Crystal record: Li4CuAsBrCl (Imm2)

This crystal was derived from Li4CuNBr2 (Immm; itself a constructed crystal) by replacing 50% of the Br by Cl in an ordered pattern, then replacing N by As.

We optimised the atoms and lattice with plane-wave HSE06 in our DFT code, keeping the symmetry. We then ran G0W0@r2SCAN (VASP) on the result. For comparison we relaxed it with r2SCAN (our DFT code).

Computing times, on virtual CPUs of a shared Intel Xeon server
Method | k-points | One run
HSE06 (our DFT code) | 7×7×7 | 1.9 min on 6 CPUs
HSE06 (VASP) | 4×4×4 | not given
r2SCAN (our DFT code) | 7×7×7 | 3.3 min on 1 CPU
r2SCAN+D3(BJ) (our DFT code) | 7×7×7 | 2.1 min on 1 CPU
DD-PBE0 (VASP) | 4×4×4 | not given
G0W0@r2SCAN (VASP) | 4×4×4 | not given
evGW@r2SCAN (VASP) | 4×4×4 | not given
One run is the wall time to compute the 8-atom cell from scratch, at fixed geometry with those k-points, plus any analysis of its bands, orbitals and charges, which differs between methods. One run of DD-PBE0 (VASP) leaves out the run for its permittivity. Semilocal runs correct the energies, forces and stresses of HSE06 (VASP) for a coarse k-mesh, and a single run's time leaves them out.

A machine-learned potential finds that this structure, once disturbed, distorts and gains at least 28 meV per atom. The G0W0@r2SCAN gap is rough, as its basis and k-mesh aren't fully converged. The formation energy's elemental references include the Br2 molecule.

Property | HSE06 | G0W0@r2SCAN | r2SCAN
Band gap (eV) | 1.94 | 2.14 | 1.28
Formation energy (eV/atom) | −1.046 | n/a | −1.080
Volume per atom (Å³) | 22.39 | n/a | 22.12
Harmonic-mean electron mass (m_e) | n/a | n/a | 0.601

In HSE06 the valence edge is mainly As p and Cu d. evGW@r2SCAN tends to overestimate gaps. The self-consistent evGW@r2SCAN in the program VASP gives a band gap of 2.67 eV. LDA in the program VASP disagrees on the volume per atom, giving 20.35 Å³.

At 0 K, the machine-learned potential PET-OMat-S finds it unstable, with imaginary vibration at the zone centre (down to 103i cm⁻¹).

{"space_group": "Imm2 (No. 44)", "abc_angstrom": [4.296, 6.199, 13.454], "angles": [90, 90, 90], "sites": [["Li", "4d", 0, 0.2494, 0.6502], ["Li", "4d", 0, 0.2672, 0.3577], ["As", "2b", 0.5, 0, 0.0083], ["Cu", "2a", 0, 0, 0.966], ["Cl", "2b", 0, 0.5, 0.2022], ["Br", "2b", 0.5, 0, 0.3075]]}